Relaxed point defects in CuAg2As2Na3 (C2/m)

Each is one defect in a periodic cell, named by the atoms that it adds and removes. Nearby atoms may have rearranged, and its site needn't be the most stable one. Unless it was free, the lattice is the bulk crystal's, which may come from another functional.

One Ag vacancy (Ag15As16Cu8Na24), relaxed in r2SCAN:
63
Lattice="-6.0799 0 13.4594 -3.0737 -5.6561 -13.4669 3.0737 -5.6561 13.4669" pbc="T T T"
Na -3.086 -5.576 -11.639
As -2.881 -5.668 -8.661
Cu -1.547 -5.673 -6.742
Ag -3.825 -4.242 -6.735
Na -1.635 -8.511 -4.852
Na -1.598 -2.849 -4.869
Na -6.17 -5.645 -4.842
Na -3.095 -5.693 -3.333
As -1.318 -8.501 -1.904
As -5.887 -5.658 -1.924
As -1.323 -2.802 -1.931
Cu 0.005 -8.504 0.031
Ag -2.288 -7.07 -0.002
Ag -6.85 -6.995 -0.007
Cu -4.582 -5.637 -0.034
Ag -2.281 -4.235 -0.021
Ag -2.288 -1.414 -0.002
Na -4.778 -2.936 1.793
Na -4.668 -8.492 1.864
Na -0.073 -5.661 1.875
As -3.259 -5.639 1.901
Na -1.482 -8.448 3.33
Na -1.567 -2.733 3.255
Na -6.109 -5.679 3.37
As -4.352 -8.469 4.812
As 0.231 -5.652 4.824
Na -2.942 -5.629 4.848
As -4.391 -2.826 4.788
Ag -5.312 -9.897 6.736
Cu -3.03 -8.468 6.739
Ag -5.328 -7.07 6.728
Ag -0.736 -7.067 6.737
Ag -5.345 -4.243 6.72
Ag -0.752 -4.242 6.732
Cu -3.05 -2.836 6.705
Ag -5.328 -1.414 6.728
Ag -0.767 -1.418 6.726
As -6.305 -5.671 8.644
Na -3.119 -5.623 8.618
As -1.734 -2.833 8.639
As -1.696 -8.473 8.658
Na -4.548 -8.461 10.086
Na 0.064 -5.751 10.209
Na -4.525 -2.668 10.182
Na -1.49 -8.564 11.635
As -2.841 -5.701 11.562
Na -5.989 -5.648 11.592
Na -1.43 -2.823 11.589
Cu -6.06 -2.789 13.437
Ag -3.806 -7.145 13.462
Cu -1.523 -5.695 13.486
Ag -3.792 -4.242 13.461
Ag 0.778 -4.249 13.484
As -4.77 -8.482 15.38
As -0.18 -5.682 15.394
As -4.742 -2.783 15.361
Na -3.058 -5.816 16.741
Na -4.487 -8.496 18.297
Na 0.095 -5.635 18.332
Na -4.464 -2.861 18.305
Cu -4.533 -5.648 20.217
As -3.192 -5.658 22.135
Na -2.806 -5.548 25.129
